Relaxed structures from a DFT study of an O vacancy near the interface of amorphous Hf0.5Zr0.5O2 on amorphous SiO2

They can include metastable forms and reference structures, such as a clean host or a free molecule. Learned potentials proposed many of the starting structures, and made any amorphous part.

A periodic cell (Hf20O149Si35Zr20, charge +1, net moment 1 μB), relaxed in r2SCAN:
224
Lattice="11 0 0 0 11 0 0 0 24.4819" pbc="T T T"
O 7.05 3.694 0.095
Hf 8.034 7.359 0.134
Si 8.011 2.378 0.202
Zr 3.295 10.75 0.26
O 0.779 8.67 0.504
O 1.202 3.293 0.565
Hf 4.328 7.587 0.93
O 7.051 1.255 0.952
O 9.322 2.799 1.104
Zr 10.618 4.658 1.163
O 1.582 0.254 1.329
O 6.248 7.995 1.256
Hf 10.8 10.286 1.289
O 8.697 5.817 1.44
O 9.049 8.712 1.429
Zr 7.283 10.092 1.504
O 3.995 0.871 1.896
O 3.415 9.255 1.927
O 9.094 0.151 2.036
Zr 2.252 2.137 2.082
O 0.596 5.96 2.356
O 4.223 3.338 2.501
O 3.406 6.687 2.494
Hf 5.696 1.937 2.72
O 0.245 1.641 3.028
O 7.404 2.996 2.99
O 0.235 9.119 3.001
O 5.866 10.81 2.97
Hf 9.285 1.918 3.13
Hf 7.863 4.983 3.127
O 9.804 4.159 3.252
Hf 1.668 7.653 3.286
O 1.712 3.63 3.432
O 7.569 9.165 3.354
Zr 9.361 8.302 3.484
O 5.933 5.473 3.578
Zr 3.74 10.471 3.551
Zr 3.927 5.015 3.655
O 2.597 1.063 3.973
O 8.332 6.635 4.265
O 8.238 0.626 4.434
Zr 0.343 5.048 4.394
O 2.801 8.76 4.527
O 10.949 7.174 4.563
O 5.415 1.706 4.686
O 2.187 6.028 4.68
Zr 6.727 10.141 4.922
Hf 1.14 2.057 4.996
O 9.995 2.388 5.253
O 4.726 10.206 5.289
O 3.866 3.88 5.382
O 7.564 4.4 5.4
O 6.189 8.189 5.486
O 9.237 9.095 5.452
O 0.314 0.205 5.607
Zr 6.55 6.225 5.643
O 4.496 6.278 5.613
O 1.253 3.913 5.875
O 10.135 5.322 6.105
Zr 9.254 0.416 6.165
Hf 4.176 8.345 6.153
Hf 4.468 2.213 6.36
Zr 9.888 7.357 6.388
O 2.404 1.601 6.635
Zr 8.956 3.667 6.574
Hf 2.766 5.19 6.616
O 7.338 10.668 6.826
O 8.035 6.75 7.091
O 0.494 8.284 7.245
O 2.914 9.604 7.22
Zr 1.117 10.336 7.192
O 8.377 1.864 7.26
O 3.198 7.006 7.549
O 4.74 0.685 7.747
O 5.919 2.906 7.652
O 10.202 10.739 7.943
O 3.429 3.686 8.002
O 1.21 5.576 7.995
O 5.1 8.778 7.966
O 0.152 2.922 8.205
O 5.812 5.76 8.183
Zr 6.745 0.994 8.355
O 8.842 4.247 8.547
Zr 1.974 2.279 8.633
Hf 1.613 7.464 8.821
O 1.963 0.271 8.88
Hf 7.779 6.046 9.002
Hf 3.932 10.289 8.974
O 9.8 6.552 9.229
Hf 5.108 4.027 9.341
Zr 10.865 4.635 9.264
Hf 4.883 7.355 9.353
O 3.118 8.481 9.689
O 6.045 10.465 9.689
O 8.399 1.117 9.773
O 0.375 8.971 9.801
O 6.909 7.597 9.873
Zr 10.075 10.721 9.927
O 3.813 5.763 10.011
O 5.938 2.214 10.166
O 6.898 4.618 10.251
O 1.465 3.622 10.399
O 1.069 6.268 10.503
Hf 8.014 2.936 10.65
O 8.993 9.222 10.802
O 0.087 1.015 10.907
O 9.87 3.716 10.958
Zr 10.386 7.606 11.01
Zr 6.974 9.37 11.11
O 4.035 3.673 11.177
O 5.024 8.344 11.291
O 3.835 10.67 11.255
Hf 2.606 5.115 11.535
Hf 4.288 1.728 11.563
Hf 0.326 2.673 11.938
O 8.905 6.581 11.984
Si 4.108 9.35 12.194
O 7.406 10.913 12.269
O 2.412 1.898 12.419
O 7.904 2.459 12.518
O 0.39 7.725 12.676
O 2.877 8.744 13.035
O 5.498 1.589 13.053
O 0.997 4.359 13.079
O 3.437 5.95 13.12
O 7.212 8.181 13.071
Si 7.079 1.212 13.16
Si 8.347 7.03 13.414
O 5.207 9.757 13.362
O 0.29 1.86 13.76
Si 1.832 1.426 13.899
O 1.953 10.86 14.078
Si 0.046 7.562 14.237
Si 6.107 8.695 14.205
O 7.663 5.861 14.285
O 9.61 4.168 14.354
O 9.439 7.788 14.355
Si 2.287 9.351 14.437
Si 0.206 4.557 14.538
Si 4.279 6.065 14.487
O 5.288 7.356 14.507
O 7.505 0.953 14.69
O 5.036 4.638 14.693
O 0.402 6.125 14.841
O 2.742 2.179 14.975
O 0.952 8.652 14.998
Si 8.367 4.751 15.247
O 6.972 9.433 15.352
O 3.395 9.296 15.612
O 7.185 3.788 15.828
O 0.658 3.818 15.895
O 3.438 6.295 15.87
Si 7.646 10.86 15.854
Si 5.569 3.906 16.05
O 4.908 2.447 16.331
O 9.187 10.852 16.376
Si 3.36 1.992 16.458
O 9.093 5.432 16.516
O 3.072 0.494 16.957
O 0.28 1.398 16.954
Si 3.356 9.925 17.108
O 6.811 0.298 17.158
Si 0.863 2.914 17.215
O 5.046 4.807 17.312
Si 4.184 6.194 17.316
O 2.468 2.903 17.46
Si 9.988 0.62 17.571
O 5.3 7.344 17.551
O 4.76 9.841 17.819
O 2.366 9.055 18.041
Si 8.908 5.697 18.091
O 7.599 6.541 18.34
Si 6.16 10.382 18.3
O 9.128 1.774 18.355
O 3.088 6.468 18.476
O 0.133 3.448 18.565
O 10.178 6.527 18.622
O 7.015 9.043 18.632
Si 6.429 7.531 18.697
O 10.364 10.545 18.723
O 8.687 4.311 18.883
Si 2.582 7.876 19.146
Si 9.667 3.076 19.173
O 5.968 0.256 19.624
O 1.186 7.614 19.846
Si 10.652 7.216 19.994
O 5.887 7.148 20.179
Si 9.876 10.181 20.229
O 3.614 8.378 20.311
O 9.838 8.573 20.361
O 8.408 10.756 20.569
Si 7.004 0.505 20.819
O 9.669 2.845 20.792
O 7.194 2.092 20.942
O 10.463 6.15 21.211
Si 4.703 7.563 21.201
O 10.911 10.877 21.273
Si 8.361 2.847 21.758
O 3.938 6.279 21.825
O 7.824 4.322 22.137
O 6.317 10.971 22.172
O 5.384 8.499 22.364
Si 0.429 0.321 22.726
O 0.999 1.858 22.718
O 1.052 7.496 22.684
O 5.209 4.219 22.797
Si 10.672 6.582 22.759
O 2.602 4.108 22.895
Si 3.884 5.141 22.993
Si 6.118 9.72 23.139
O 1.728 10.27 23.061
O 8.557 2.05 23.178
Si 6.697 4.626 23.271
O 9.441 7.455 23.276
Si 1.964 2.809 23.632
Si 1.606 8.657 23.622
O 6.775 6.165 23.672
O 10.808 5.351 23.817
O 10.43 0.013 23.933
O 7.498 9.328 23.907
O 3.188 8.595 23.985
O 3.078 1.807 24.271
O 3.936 5.913 24.41
O 5.26 10.237 24.438

A periodic cell (Hf20O149Si35Zr20), relaxed in r2SCAN:
224
Lattice="11 0 0 0 11 0 0 0 24.4819" pbc="T T T"
O 7.059 3.701 0.083
Si 8.019 2.384 0.202
Hf 8.036 7.358 0.157
Zr 3.302 10.761 0.252
O 0.777 8.692 0.499
O 1.209 3.294 0.561
O 7.051 1.264 0.937
Hf 4.328 7.6 0.925
O 9.328 2.799 1.102
Zr 10.615 4.656 1.175
O 6.249 7.995 1.246
O 1.589 0.269 1.303
Hf 10.804 10.307 1.301
O 9.06 8.724 1.421
O 8.692 5.836 1.48
Zr 7.293 10.102 1.504
O 4.001 0.881 1.887
O 3.43 9.273 1.909
O 9.087 0.161 2.027
Zr 2.252 2.138 2.091
O 0.608 5.948 2.34
O 4.223 3.354 2.494
O 3.417 6.703 2.485
Hf 5.699 1.949 2.71
O 0.24 1.607 3.022
O 7.409 3.01 2.99
O 0.243 9.126 2.994
O 5.885 10.818 2.954
Hf 9.289 1.923 3.142
Hf 7.872 4.998 3.193
O 9.815 4.152 3.253
Hf 1.678 7.655 3.294
O 7.572 9.145 3.34
O 1.689 3.607 3.432
Zr 9.372 8.295 3.477
Zr 3.756 10.475 3.547
O 5.947 5.491 3.612
Zr 3.952 5.033 3.664
O 2.592 1.053 3.959
O 8.376 6.642 4.321
O 8.245 0.624 4.426
Zr 0.358 5.04 4.396
O 10.967 7.169 4.544
O 2.804 8.774 4.513
O 5.404 1.711 4.657
O 2.197 6.025 4.658
Zr 6.752 10.117 4.925
Hf 1.154 2.048 5.014
O 10.007 2.389 5.254
O 4.755 10.19 5.26
O 3.883 3.896 5.363
O 7.589 4.409 5.42
O 9.258 9.104 5.425
O 6.211 8.169 5.502
O 0.326 0.212 5.638
O 4.482 6.297 5.623
Zr 6.532 6.211 5.739
O 1.266 3.916 5.873
O 10.155 5.318 6.109
Zr 9.256 0.419 6.17
Hf 4.187 8.369 6.18
Hf 4.487 2.218 6.353
Zr 9.873 7.341 6.365
O 2.458 1.638 6.614
Zr 8.982 3.661 6.606
Hf 2.776 5.201 6.624
O 7.363 10.653 6.813
O 8.055 6.763 7.117
O 0.491 8.217 7.244
O 2.91 9.639 7.201
Zr 1.068 10.253 7.203
O 8.369 1.864 7.254
O 4.801 0.625 7.645
O 5.922 2.903 7.643
O 3.198 7.021 7.556
O 10.145 10.682 7.934
O 3.443 3.718 7.964
O 1.234 5.56 8.02
O 5.109 8.795 7.958
O 5.833 5.773 8.127
O 0.137 2.927 8.216
Zr 6.729 0.996 8.358
Zr 2.023 2.265 8.612
O 8.821 4.234 8.563
O 1.862 0.26 8.835
Hf 1.624 7.444 8.853
Hf 7.771 6.046 9.03
Hf 3.869 10.393 8.997
Hf 5.089 3.991 9.338
Zr 10.874 4.609 9.279
O 9.794 6.519 9.264
Hf 4.868 7.384 9.333
O 3.119 8.515 9.67
O 6 10.503 9.739
O 8.415 1.107 9.766
O 0.371 8.95 9.781
O 6.895 7.609 9.87
Zr 10.045 10.72 9.925
O 3.803 5.77 9.993
O 6.022 2.241 10.134
O 6.88 4.644 10.261
O 1.475 3.61 10.413
O 1.08 6.275 10.535
Hf 8.003 2.942 10.636
O 8.973 9.195 10.764
O 0.054 0.974 10.96
O 9.879 3.713 10.967
Zr 10.38 7.606 11.006
Zr 6.949 9.371 11.114
O 4.068 3.687 11.214
O 5.009 8.316 11.3
O 3.754 10.62 11.284
Hf 4.207 1.702 11.461
Hf 2.627 5.1 11.529
Hf 0.323 2.655 11.935
O 8.92 6.565 12.01
Si 4.086 9.319 12.201
O 7.513 10.859 12.293
O 2.391 1.883 12.417
O 7.911 2.439 12.501
O 0.358 7.792 12.689
O 5.505 1.488 12.905
Si 7.078 1.177 13.108
O 0.995 4.348 13.082
O 3.435 5.941 13.132
O 7.207 8.157 13.074
O 2.884 8.704 13.08
O 5.215 9.739 13.344
Si 8.348 7.019 13.428
O 0.288 1.862 13.778
Si 1.826 1.414 13.897
O 1.946 10.848 14.089
Si 0.031 7.577 14.244
Si 6.107 8.685 14.199
O 7.66 5.852 14.302
O 9.606 4.155 14.37
O 9.423 7.784 14.387
Si 0.204 4.555 14.526
Si 4.277 6.062 14.492
O 5.286 7.352 14.527
Si 2.279 9.339 14.457
O 7.44 0.965 14.674
O 5.039 4.638 14.71
O 0.391 6.128 14.818
O 2.743 2.162 14.977
O 0.946 8.644 15.032
Si 8.368 4.744 15.258
O 6.964 9.434 15.349
O 3.388 9.298 15.634
Si 7.617 10.877 15.831
O 0.663 3.836 15.897
O 7.186 3.789 15.857
O 3.435 6.29 15.879
Si 5.569 3.908 16.064
O 4.902 2.451 16.346
O 9.161 10.882 16.358
Si 3.355 1.992 16.46
O 9.1 5.429 16.526
O 0.266 1.41 16.947
O 3.07 0.499 16.98
O 6.788 0.3 17.147
Si 3.347 9.929 17.125
Si 0.857 2.923 17.207
O 5.045 4.809 17.329
Si 4.186 6.197 17.32
O 2.461 2.905 17.461
O 5.304 7.346 17.549
Si 9.968 0.636 17.555
O 4.747 9.837 17.845
Si 8.913 5.705 18.095
O 2.354 9.064 18.06
O 9.114 1.79 18.348
O 7.609 6.558 18.341
Si 6.153 10.388 18.298
O 3.093 6.478 18.483
O 0.128 3.454 18.561
O 10.185 6.532 18.629
O 7.013 9.053 18.632
Si 6.431 7.54 18.695
O 10.347 10.558 18.708
O 8.685 4.325 18.895
Si 9.662 3.084 19.171
Si 2.583 7.881 19.157
O 5.97 0.27 19.619
O 1.192 7.608 19.862
Si 10.654 7.221 20.003
O 5.888 7.152 20.174
Si 9.877 10.194 20.219
O 3.617 8.386 20.317
O 9.847 8.586 20.353
O 8.407 10.762 20.561
Si 7.005 0.51 20.816
O 9.669 2.845 20.788
O 7.194 2.096 20.943
O 10.453 6.159 21.218
Si 4.707 7.566 21.203
O 10.909 10.894 21.263
Si 8.364 2.852 21.757
O 3.94 6.279 21.816
O 7.825 4.327 22.124
O 6.319 10.967 22.164
O 5.393 8.497 22.362
Si 0.428 0.328 22.724
O 0.999 1.865 22.713
O 1.045 7.497 22.691
O 5.214 4.226 22.791
Si 10.663 6.587 22.77
O 2.604 4.114 22.889
Si 3.886 5.145 22.99
O 1.725 10.274 23.042
Si 6.128 9.719 23.139
O 8.566 2.057 23.174
Si 6.703 4.634 23.266
O 9.434 7.463 23.281
Si 1.969 2.812 23.63
Si 1.603 8.668 23.619
O 6.786 6.171 23.664
O 10.791 5.35 23.819
O 10.431 0.018 23.93
O 7.505 9.329 23.904
O 3.186 8.602 23.972
O 3.093 1.81 24.244
O 3.939 5.922 24.402
O 5.264 10.24 24.428

A periodic cell (Hf20O149Si35Zr20, charge +2), relaxed in r2SCAN:
224
Lattice="11 0 0 0 11 0 0 0 24.4819" pbc="T T T"
O 7.042 3.691 0.108
Hf 8.036 7.357 0.119
Si 8.005 2.375 0.206
Zr 3.301 10.742 0.262
O 0.781 8.666 0.512
O 1.204 3.292 0.568
Hf 4.332 7.572 0.935
O 7.049 1.252 0.972
O 9.316 2.801 1.111
Zr 10.626 4.656 1.16
O 6.248 7.992 1.264
Hf 10.807 10.286 1.293
O 1.599 0.24 1.354
O 8.706 5.809 1.429
O 9.044 8.705 1.43
Zr 7.275 10.078 1.498
O 4.003 0.863 1.903
O 3.408 9.236 1.944
O 9.093 0.139 2.043
Zr 2.262 2.135 2.068
O 0.595 5.964 2.373
O 4.226 3.326 2.523
O 3.409 6.667 2.507
Hf 5.698 1.925 2.734
O 0.243 1.638 3.012
O 7.403 2.988 3.005
O 0.232 9.112 3.006
O 5.854 10.799 2.991
Hf 9.275 1.907 3.117
Hf 7.869 4.975 3.099
O 9.801 4.158 3.261
Hf 1.666 7.654 3.278
O 1.706 3.628 3.433
O 7.564 9.163 3.356
Zr 9.354 8.297 3.473
O 5.936 5.454 3.585
Zr 3.735 10.462 3.554
Zr 3.93 5.007 3.665
O 2.615 1.072 3.99
O 8.32 6.626 4.246
O 8.226 0.619 4.438
Zr 0.334 5.054 4.399
O 2.799 8.748 4.542
O 10.946 7.181 4.573
O 5.426 1.696 4.717
O 2.184 6.022 4.705
Zr 6.716 10.131 4.922
Hf 1.118 2.054 4.954
O 9.989 2.366 5.242
O 4.707 10.206 5.316
O 3.848 3.853 5.414
O 7.57 4.391 5.423
O 6.167 8.182 5.47
O 9.216 9.101 5.456
O 0.309 0.171 5.556
Zr 6.565 6.216 5.617
O 4.5 6.252 5.616
O 1.245 3.895 5.881
Zr 9.262 0.39 6.143
O 10.132 5.332 6.116
Hf 4.168 8.318 6.142
Hf 4.439 2.177 6.36
Zr 9.904 7.385 6.391
Zr 8.977 3.653 6.568
Hf 2.753 5.183 6.607
O 2.305 1.531 6.658
O 7.343 10.649 6.837
O 8.031 6.766 7.088
O 8.373 1.852 7.245
O 0.479 8.355 7.247
Zr 1.199 10.479 7.18
O 2.902 9.556 7.274
O 3.206 6.982 7.566
O 5.89 2.891 7.657
O 4.718 0.692 7.793
O 10.301 10.84 7.949
O 3.38 3.633 8.043
O 1.188 5.601 7.985
O 5.106 8.737 7.963
O 0.082 2.959 8.137
O 5.804 5.745 8.198
Zr 6.76 0.975 8.334
Zr 1.843 2.356 8.627
O 8.83 4.258 8.552
Hf 1.604 7.515 8.776
O 2.114 0.378 8.956
Hf 7.764 6.047 8.98
Hf 3.996 10.228 8.97
O 9.786 6.581 9.235
Hf 5.117 4.01 9.331
Zr 10.823 4.702 9.255
Hf 4.884 7.33 9.376
O 6.09 10.422 9.633
O 3.122 8.463 9.714
O 8.391 1.124 9.765
O 0.382 9.011 9.82
O 6.905 7.576 9.895
Zr 10.102 10.737 9.919
O 3.856 5.728 10.048
O 5.86 2.158 10.198
O 6.887 4.579 10.248
O 1.417 3.634 10.353
O 1.07 6.279 10.482
Hf 8.037 2.934 10.644
O 0.12 1.081 10.82
O 9.012 9.262 10.839
O 3.917 3.544 11.036
O 9.861 3.741 10.952
Zr 10.398 7.629 11.025
Zr 6.996 9.373 11.099
O 5.036 8.385 11.291
O 3.918 10.735 11.252
Hf 2.581 5.114 11.509
Hf 4.393 1.724 11.716
Hf 0.31 2.688 11.948
O 8.905 6.619 11.983
Si 4.126 9.385 12.203
O 7.245 10.979 12.228
O 2.43 1.894 12.419
O 7.969 2.452 12.516
O 0.412 7.703 12.678
O 2.872 8.779 13.003
O 0.993 4.361 13.067
O 3.442 5.923 13.08
O 7.217 8.223 13.075
Si 7.112 1.254 13.203
O 5.55 1.763 13.223
Si 8.349 7.06 13.419
O 5.183 9.786 13.403
O 0.282 1.838 13.735
Si 1.832 1.428 13.898
O 1.968 10.868 14.086
Si 0.058 7.563 14.243
Si 6.096 8.706 14.215
O 9.607 4.183 14.33
O 7.668 5.887 14.284
O 9.454 7.81 14.349
Si 2.302 9.355 14.434
Si 0.201 4.562 14.54
Si 4.277 6.058 14.459
O 5.279 7.354 14.459
O 7.604 0.908 14.685
O 5.033 4.632 14.661
O 0.409 6.126 14.846
O 2.734 2.199 14.965
O 0.966 8.656 14.989
Si 8.365 4.76 15.236
O 6.97 9.42 15.369
O 3.41 9.287 15.605
O 7.18 3.786 15.79
O 3.433 6.297 15.835
O 0.646 3.799 15.881
Si 7.674 10.832 15.876
Si 5.564 3.908 16.026
O 4.902 2.452 16.318
O 9.204 10.804 16.415
Si 3.354 1.998 16.452
O 9.096 5.415 16.512
O 3.063 0.493 16.923
O 0.278 1.389 16.956
O 6.814 0.303 17.149
Si 3.357 9.927 17.101
Si 0.855 2.908 17.215
O 5.045 4.82 17.278
Si 4.174 6.202 17.289
O 2.46 2.904 17.454
O 5.282 7.36 17.528
Si 10.001 0.602 17.594
O 4.756 9.863 17.822
O 2.365 9.056 18.027
Si 8.89 5.685 18.088
O 7.571 6.525 18.303
Si 6.165 10.387 18.297
O 9.132 1.756 18.367
O 3.075 6.468 18.447
O 0.121 3.45 18.557
O 10.15 6.522 18.627
O 7.016 9.041 18.609
Si 6.418 7.533 18.674
O 10.389 10.538 18.75
O 8.671 4.298 18.878
Si 2.573 7.872 19.129
Si 9.659 3.07 19.175
O 5.981 0.255 19.625
O 1.176 7.608 19.825
Si 10.645 7.207 19.993
O 5.882 7.154 20.16
Si 9.881 10.169 20.246
O 3.602 8.367 20.3
O 9.834 8.562 20.377
O 8.413 10.75 20.581
Si 7.01 0.504 20.823
O 9.669 2.848 20.796
O 7.197 2.091 20.949
O 10.475 6.139 21.212
Si 4.699 7.562 21.187
O 10.914 10.861 21.294
Si 8.363 2.846 21.763
O 3.945 6.276 21.823
O 7.829 4.319 22.152
O 6.317 10.972 22.177
O 5.379 8.499 22.355
Si 0.437 0.321 22.735
O 1.008 1.856 22.719
O 1.06 7.497 22.686
O 5.209 4.212 22.8
Si 10.685 6.578 22.755
O 2.605 4.106 22.896
Si 3.887 5.139 22.989
Si 6.115 9.715 23.132
O 1.736 10.27 23.08
O 8.554 2.045 23.186
Si 6.694 4.62 23.278
O 9.45 7.445 23.275
Si 1.968 2.809 23.631
Si 1.611 8.653 23.63
O 6.768 6.16 23.682
O 10.825 5.353 23.824
O 10.442 0.025 23.95
O 7.495 9.319 23.905
O 3.192 8.592 23.999
O 3.074 1.808 24.292
O 3.935 5.907 24.411
O 5.266 10.23 24.445

A periodic cell (Hf20O149Si35Zr20, charge +2), relaxed in r2SCAN:
224
Lattice="11 0 0 0 11 0 0 0 24.4819" pbc="T T T"
O 7.004 3.695 0.085
Hf 7.998 7.368 0.122
Si 7.968 2.38 0.193
Zr 3.245 10.758 0.285
O 0.709 8.667 0.485
O 1.157 3.297 0.582
O 7.016 1.259 0.966
Hf 4.283 7.591 0.96
O 9.284 2.807 1.087
Zr 10.594 4.687 1.173
O 6.205 8.008 1.261
Hf 10.758 10.28 1.279
O 1.533 0.261 1.355
O 8.674 5.814 1.404
O 9 8.715 1.444
Zr 7.25 10.098 1.523
O 3.949 0.877 1.918
O 9.074 0.164 2.048
O 3.359 9.253 1.97
Zr 2.218 2.157 2.097
O 0.576 5.986 2.384
O 4.201 3.338 2.534
O 3.378 6.685 2.534
Hf 5.667 1.94 2.73
O 0.23 1.694 3.042
O 7.376 3 2.986
O 0.214 9.12 2.998
O 5.81 10.807 2.992
Hf 9.262 1.94 3.121
Hf 7.829 4.989 3.085
O 9.778 4.182 3.246
Hf 1.647 7.672 3.32
O 1.707 3.664 3.45
O 7.55 9.221 3.386
O 5.906 5.479 3.548
Zr 9.331 8.333 3.508
Zr 3.709 10.487 3.583
Zr 3.907 5.021 3.689
O 2.597 1.098 4.027
O 8.285 6.656 4.212
Zr 0.319 5.069 4.415
O 8.232 0.664 4.454
O 10.932 7.196 4.59
O 2.781 8.78 4.583
O 5.427 1.681 4.709
O 2.174 6.04 4.739
Hf 1.103 2.092 4.998
Zr 6.685 10.202 4.951
O 9.966 2.437 5.274
O 3.822 3.835 5.434
O 7.531 4.421 5.363
O 4.655 10.264 5.379
O 0.278 0.221 5.536
O 6.145 8.236 5.474
O 9.206 9.111 5.475
O 4.509 6.263 5.598
Zr 6.573 6.265 5.603
O 1.231 3.922 5.9
O 10.098 5.332 6.102
Zr 9.252 0.438 6.176
Hf 4.166 8.344 6.176
Hf 4.42 2.145 6.36
Zr 9.912 7.41 6.421
Zr 8.905 3.715 6.554
Hf 2.771 5.166 6.638
O 2.283 1.54 6.717
O 7.356 10.71 6.823
O 8.042 6.761 7.076
O 0.418 8.482 7.211
Zr 1.241 10.58 7.159
O 8.408 1.906 7.315
O 2.788 9.397 7.415
O 5.867 2.969 7.524
O 3.348 6.93 7.611
O 4.703 0.768 7.901
O 1.159 5.778 7.852
O 5.113 8.844 7.961
O 10.377 10.936 7.974
O 3.375 3.663 8.17
O 5.898 5.76 8.212
O 0.266 3.041 8.252
Zr 6.765 1.068 8.384
O 8.92 4.314 8.574
Hf 1.698 7.693 8.617
Zr 1.92 2.328 8.882
O 2.128 0.329 8.96
Hf 7.844 6.12 9.034
Hf 3.989 10.296 9.136
Zr 10.92 4.81 9.204
O 9.858 6.71 9.165
Hf 5.255 4.036 9.315
Hf 4.977 7.406 9.317
O 6.157 10.516 9.648
O 8.589 1.138 9.833
O 7.011 7.743 9.761
O 3.204 8.416 9.761
O 0.487 9.096 9.837
Zr 10.27 10.898 9.948
O 6.273 2.379 9.95
O 3.97 5.779 10.035
O 6.984 4.742 10.322
O 1.153 6.415 10.303
O 1.565 3.839 10.486
Hf 8.133 3.015 10.605
O 0.401 1.356 10.659
Zr 10.474 7.705 10.941
O 9.168 9.397 10.905
O 9.987 3.889 10.969
Zr 7.099 9.458 11.039
O 3.827 10.613 11.182
O 4.152 3.728 11.267
Hf 2.619 5.394 11.345
O 5.173 8.383 11.275
O 8.862 6.657 11.745
Hf 0.367 2.839 12.01
Si 4.163 9.372 12.126
O 7.211 10.987 12.277
O 2.472 2.094 12.511
O 8.054 2.465 12.487
O 0.515 7.246 12.604
O 2.93 8.617 12.919
O 7.222 8.186 13.001
Hf 4.142 3.132 13.101
Si 7.12 1.312 13.162
O 5.605 1.941 13.232
O 3.526 5.588 13.191
Si 8.338 6.991 13.217
O 0.986 4.321 13.318
O 5.134 9.722 13.437
O 0.293 1.681 13.685
Si 1.848 1.354 13.845
O 2.199 10.829 13.99
O 7.678 5.768 14.061
Si 0.082 7.431 14.145
O 9.479 7.685 14.143
Si 6.128 8.669 14.148
Si 2.332 9.265 14.297
O 5.359 7.255 14.446
Si 4.34 6.009 14.53
O 9.642 4.181 14.603
O 7.566 0.945 14.677
O 4.997 4.446 14.728
O 0.887 8.702 14.715
Si 0.23 4.574 14.752
O 2.869 2.176 14.896
O 0.422 6.149 15.059
Si 8.329 4.868 15.259
O 7.019 9.385 15.293
O 3.322 9.067 15.558
O 7.207 3.827 15.85
Si 7.692 10.81 15.807
O 3.558 6.216 15.926
O 0.727 3.775 16.057
Si 5.628 3.79 16.158
O 4.984 2.316 16.325
O 9.232 10.778 16.336
Si 3.431 1.862 16.437
O 8.784 5.804 16.489
O 3.135 0.34 16.77
O 0.343 1.287 16.946
Si 3.386 9.77 17.015
O 6.851 0.211 17.123
Si 0.935 2.774 17.308
O 5.028 4.662 17.373
Si 4.29 6.127 17.394
O 2.555 2.725 17.47
Si 10.026 0.519 17.552
O 5.532 7.136 17.571
O 4.83 9.67 17.654
O 2.395 9.02 18.036
Si 8.93 5.727 18.1
Si 6.186 10.266 18.236
O 9.176 1.676 18.332
O 3.204 6.491 18.52
O 8.837 4.199 18.574
O 10.269 6.473 18.578
O 7.069 8.961 18.618
O 0.259 3.24 18.697
O 10.385 10.45 18.709
O 7.721 6.443 18.829
Si 6.511 7.456 18.834
Si 9.707 2.984 19.144
Si 2.606 7.877 19.18
O 5.931 0.139 19.555
O 1.21 7.559 19.836
Si 10.673 7.169 19.982
Si 9.863 10.129 20.219
O 5.811 7.188 20.257
O 9.852 8.521 20.348
O 3.577 8.43 20.364
O 8.378 10.694 20.513
Si 6.962 0.427 20.761
O 9.569 2.861 20.757
O 7.136 2.019 20.877
O 10.461 6.116 21.202
Si 4.63 7.588 21.278
O 10.864 10.867 21.269
Si 8.259 2.813 21.723
O 3.846 6.298 21.856
O 7.705 4.284 22.084
O 6.272 10.913 22.118
O 5.316 8.483 22.457
Si 0.384 0.323 22.724
O 0.949 1.862 22.718
Si 10.645 6.585 22.75
O 1.011 7.52 22.662
O 5.134 4.234 22.812
O 2.536 4.116 22.912
Si 3.811 5.151 23.021
O 1.687 10.28 23.064
O 8.472 2.038 23.153
O 9.395 7.445 23.248
Si 6.073 9.73 23.166
Si 6.634 4.623 23.264
Si 1.908 2.81 23.645
Si 1.561 8.667 23.621
O 6.746 6.161 23.663
O 10.799 5.374 23.825
O 10.383 0.02 23.929
O 7.46 9.347 23.923
O 3.134 8.609 24.022
O 3.024 1.811 24.287
O 3.878 5.923 24.438
O 5.219 10.284 24.448
